Relaxed structures: I4/mmm La2O2Te(101) on P-3m1 MgCl2(0001)

4 cells of La2O2Te(101) on 10 of MgCl2(0001), with [11-1] along [11-20]; the film is strained by +2.4% and −2.0% in the plane and +0.1% along its normal. The learned potential PET-MAD placed the film on the substrate, for up to three pairs of terminations. DFT then relaxed up to 6 Å on each side of the interface, with the rest of the substrate held and the rest of the film rigid, and the same atoms of each slab alone.

The interface (80 Cl, 40 La, 40 Mg, 40 O and 20 Te atoms), relaxed in r2SCAN+rVV10:
220
Lattice="-7.2295 0 0 -1.8074 -15.6524 0 0 0 56" pbc="T T F"
Cl -7.233 -14.613 7.529
Cl -3.618 -14.613 7.529
Cl -5.426 -11.482 7.529
Cl -1.811 -11.482 7.529
Cl -7.233 -8.352 7.529
Cl -3.618 -8.352 7.529
Cl -5.426 -5.221 7.529
Cl -1.811 -5.221 7.529
Cl -7.233 -2.091 7.529
Cl -3.618 -2.091 7.529
Mg -7.236 -12.527 8.907
Mg -3.621 -12.527 8.907
Mg -5.429 -9.396 8.907
Mg -1.814 -9.396 8.907
Mg -7.236 -6.266 8.907
Mg -3.621 -6.266 8.907
Mg -5.429 -3.135 8.907
Mg -1.814 -3.135 8.907
Mg -3.621 -0.005 8.907
Mg -0.006 -0.005 8.907
Cl -5.427 -13.57 10.272
Cl -1.812 -13.57 10.272
Cl -7.234 -10.44 10.272
Cl -3.62 -10.44 10.272
Cl -5.427 -7.309 10.272
Cl -1.812 -7.309 10.272
Cl -7.234 -4.178 10.272
Cl -3.62 -4.178 10.272
Cl -5.427 -1.048 10.272
Cl -1.812 -1.048 10.272
Cl -7.229 -14.609 13.365
Cl -3.615 -14.609 13.365
Cl -5.422 -11.478 13.365
Cl -1.807 -11.478 13.365
Cl -7.229 -8.348 13.365
Cl -3.615 -8.348 13.365
Cl -5.422 -5.218 13.365
Cl -1.807 -5.218 13.365
Cl -7.229 -2.087 13.365
Cl -3.615 -2.087 13.365
Mg -7.229 -12.522 14.731
Mg -3.615 -12.522 14.731
Mg -5.422 -9.391 14.731
Mg -1.807 -9.391 14.731
Mg -7.229 -6.261 14.731
Mg -3.615 -6.261 14.731
Mg -5.422 -3.131 14.731
Mg -1.807 -3.131 14.731
Mg -3.615 0 14.731
Mg 0 0 14.731
Cl -5.422 -13.565 16.097
Cl -1.807 -13.565 16.097
Cl -7.229 -10.435 16.097
Cl -3.615 -10.435 16.097
Cl -5.422 -7.304 16.097
Cl -1.807 -7.304 16.097
Cl -7.229 -4.174 16.097
Cl -3.615 -4.174 16.097
Cl -5.422 -1.044 16.097
Cl -1.807 -1.044 16.097
Cl -7.229 -14.609 19.21
Cl -3.615 -14.609 19.21
Cl -5.422 -11.478 19.21
Cl -1.807 -11.478 19.21
Cl -7.229 -8.348 19.21
Cl -3.615 -8.348 19.21
Cl -5.422 -5.218 19.21
Cl -1.807 -5.218 19.21
Cl -7.229 -2.087 19.21
Cl -3.615 -2.087 19.21
Mg -7.229 -12.522 20.576
Mg -3.615 -12.522 20.576
Mg -5.422 -9.391 20.576
Mg -1.807 -9.391 20.576
Mg -7.229 -6.261 20.576
Mg -3.615 -6.261 20.576
Mg -5.422 -3.131 20.576
Mg -1.807 -3.131 20.576
Mg -3.615 0 20.576
Mg 0 0 20.576
Cl -5.422 -13.565 21.942
Cl -1.807 -13.565 21.942
Cl -7.229 -10.435 21.942
Cl -3.615 -10.435 21.942
Cl -5.422 -7.304 21.942
Cl -1.807 -7.304 21.942
Cl -7.229 -4.174 21.942
Cl -3.615 -4.174 21.942
Cl -5.422 -1.044 21.942
Cl -1.807 -1.044 21.942
Cl -1.813 -11.504 24.949
Cl -3.632 -8.338 24.917
Cl -7.224 -14.639 25.014
Cl -3.605 -14.595 25.049
Cl -5.403 -11.462 24.994
Cl -7.223 -8.316 24.958
Cl -5.441 -5.183 24.961
Cl -1.81 -5.19 24.991
Cl -7.239 -2.057 25.034
Cl -3.612 -2.09 25.033
Mg -1.823 -9.388 26.243
Mg -7.221 -12.526 26.303
Mg -3.649 -6.258 26.287
Mg -1.816 -15.646 26.432
Mg -3.6 -12.488 26.407
Mg -5.402 -9.348 26.359
Mg -7.219 -6.235 26.371
Mg -5.45 -3.136 26.378
Mg -1.795 -3.127 26.417
Mg -3.598 -0.006 26.398
Cl -7.248 -10.405 27.647
Cl -5.432 -13.532 27.733
Cl -3.578 -10.393 27.711
Cl -5.415 -7.282 27.708
Cl -1.844 -7.31 27.659
Cl -3.632 -4.193 27.736
Cl -1.765 -13.541 27.754
Cl -7.237 -4.181 27.761
Cl -5.406 -1.048 27.771
Cl -1.822 -1.045 27.797
La -3.76 -1.982 30.649
La -6.963 -13.727 30.666
La -8.312 -9.801 30.675
La -2.406 -5.884 30.661
O -5.335 -15.36 30.771
O -6.7 -11.456 30.791
O -8.022 -7.529 30.8
O -2.138 -3.611 30.781
Te -2.729 -12.451 31.734
Te -4.063 -8.544 31.718
Te -5.412 -4.628 31.72
Te -6.782 -0.729 31.733
O -6.248 -13.494 32.763
O -7.596 -9.575 32.769
O -1.717 -5.658 32.765
O -3.079 -1.749 32.758
La -4.477 -15.075 32.999
La -5.831 -11.167 33.001
La -7.175 -7.248 33.011
La -1.303 -3.332 33.011
La -7.904 -14.055 34.398
La -2.027 -10.14 34.398
La -3.377 -6.225 34.393
La -4.735 -2.313 34.392
O -6.113 -15.632 34.7
O -7.47 -11.719 34.701
O -1.594 -7.803 34.701
O -2.949 -3.89 34.7
Te -3.801 -12.798 35.684
Te -5.156 -8.885 35.684
Te -6.512 -4.972 35.684
Te -0.638 -1.059 35.684
O -7.366 -13.865 36.669
O -1.492 -9.952 36.669
O -2.847 -6.039 36.669
O -4.203 -2.126 36.669
La -5.619 -15.464 37.026
La -6.974 -11.551 37.026
La -1.1 -7.638 37.026
La -2.456 -3.725 37.026
La -1.802 -14.391 38.276
La -3.158 -10.478 38.276
La -4.513 -6.564 38.276
La -5.869 -2.651 38.276
O -1.412 -12.086 38.634
O -2.768 -8.172 38.634
O -4.123 -4.259 38.634
O -5.479 -0.346 38.634
Te -4.981 -13.151 39.612
Te -6.337 -9.238 39.612
Te -7.692 -5.325 39.612
Te -1.818 -1.412 39.612
O -8.546 -14.218 40.597
O -2.672 -10.305 40.597
O -4.028 -6.392 40.597
O -5.384 -2.478 40.597
La -8.155 -11.904 40.954
La -2.281 -7.991 40.954
La -3.636 -4.077 40.954
La -4.992 -0.164 40.954
La -2.983 -14.743 42.204
La -4.338 -10.83 42.204
La -5.694 -6.917 42.204
La -7.049 -3.004 42.204
O -2.593 -12.438 42.562
O -3.949 -8.525 42.562
O -5.304 -4.612 42.562
O -6.66 -0.699 42.562
Te -6.162 -13.503 43.54
Te -7.517 -9.59 43.54
Te -1.643 -5.677 43.54
Te -2.999 -1.764 43.54
O -2.477 -14.578 44.513
O -3.833 -10.665 44.513
O -5.188 -6.752 44.513
O -6.544 -2.839 44.513
La -2.04 -12.245 44.812
La -3.396 -8.332 44.812
La -4.752 -4.418 44.812
La -6.107 -0.505 44.812
La -4.117 -15.126 46.189
La -5.472 -11.213 46.189
La -6.828 -7.3 46.189
La -0.954 -3.387 46.189
O -3.695 -12.801 46.444
O -5.051 -8.888 46.444
O -6.406 -4.975 46.444
O -0.532 -1.062 46.444
Te -7.216 -13.826 47.493
Te -1.342 -9.913 47.493
Te -2.697 -6 47.493
Te -4.053 -2.087 47.493
O -3.27 -14.849 48.401
O -4.625 -10.936 48.401
O -5.981 -7.023 48.401
O -7.336 -3.11 48.401
La -3.014 -12.57 48.548
La -4.37 -8.657 48.548
La -5.726 -4.744 48.548
La -7.081 -0.831 48.548

The strained slab of I4/mmm La2O2Te(101) alone (40 La, 40 O and 20 Te atoms), relaxed in r2SCAN+rVV10:
100
Lattice="-7.2295 0 0 -1.8074 -15.6524 0 0 0 32" pbc="T T F"
La -6.945 -13.723 7.044
La -8.3 -9.811 7.044
La -2.427 -5.897 7.044
La -3.782 -1.984 7.044
O -5.336 -15.363 7.165
O -6.692 -11.45 7.165
O -8.047 -7.537 7.166
O -2.173 -3.624 7.165
Te -2.703 -12.464 8.136
Te -4.059 -8.551 8.136
Te -5.414 -4.638 8.136
Te -6.77 -0.725 8.136
O -6.245 -13.491 9.14
O -7.6 -9.578 9.14
O -1.726 -5.665 9.14
O -3.082 -1.752 9.14
La -4.471 -15.078 9.384
La -5.827 -11.165 9.384
La -7.183 -7.251 9.383
La -1.309 -3.338 9.384
La -7.9 -14.052 10.777
La -2.026 -10.138 10.777
La -3.381 -6.226 10.777
La -4.737 -2.312 10.777
O -6.106 -15.63 11.088
O -7.462 -11.716 11.088
O -1.588 -7.803 11.088
O -2.943 -3.89 11.088
Te -3.795 -12.797 12.067
Te -5.15 -8.884 12.067
Te -6.506 -4.971 12.067
Te -0.632 -1.058 12.067
O -7.36 -13.864 13.052
O -1.486 -9.951 13.052
O -2.841 -6.038 13.052
O -4.197 -2.125 13.052
La -5.613 -15.463 13.409
La -6.968 -11.55 13.409
La -1.094 -7.637 13.409
La -2.45 -3.724 13.409
La -1.796 -14.39 14.659
La -3.152 -10.476 14.659
La -4.507 -6.563 14.659
La -5.863 -2.65 14.659
O -1.406 -12.084 15.017
O -2.762 -8.171 15.017
O -4.118 -4.258 15.017
O -5.473 -0.345 15.017
Te -4.975 -13.15 15.995
Te -6.331 -9.237 15.995
Te -7.686 -5.323 15.995
Te -1.812 -1.41 15.995
O -8.541 -14.217 16.98
O -2.667 -10.303 16.98
O -4.022 -6.39 16.98
O -5.378 -2.477 16.98
La -8.149 -11.902 17.337
La -2.275 -7.989 17.337
La -3.631 -4.076 17.337
La -4.986 -0.163 17.337
La -2.977 -14.742 18.587
La -4.332 -10.829 18.587
La -5.688 -6.916 18.587
La -7.044 -3.003 18.587
O -2.587 -12.437 18.945
O -3.943 -8.524 18.945
O -5.298 -4.611 18.945
O -6.654 -0.698 18.945
Te -6.156 -13.502 19.923
Te -7.511 -9.589 19.923
Te -1.637 -5.676 19.923
Te -2.993 -1.763 19.923
O -2.471 -14.577 20.896
O -3.827 -10.664 20.896
O -5.182 -6.751 20.896
O -6.538 -2.838 20.896
La -2.034 -12.243 21.195
La -3.39 -8.33 21.195
La -4.746 -4.417 21.195
La -6.101 -0.504 21.195
La -4.111 -15.125 22.572
La -5.466 -11.212 22.572
La -6.822 -7.299 22.572
La -0.948 -3.386 22.572
O -3.689 -12.8 22.827
O -5.045 -8.887 22.827
O -6.4 -4.973 22.827
O -0.526 -1.06 22.827
Te -7.21 -13.825 23.876
Te -1.336 -9.912 23.876
Te -2.691 -5.999 23.876
Te -4.047 -2.086 23.876
O -3.264 -14.848 24.784
O -4.62 -10.935 24.784
O -5.975 -7.022 24.784
O -7.331 -3.109 24.784
La -3.009 -12.569 24.931
La -4.364 -8.656 24.931
La -5.72 -4.743 24.931
La -7.075 -0.83 24.931
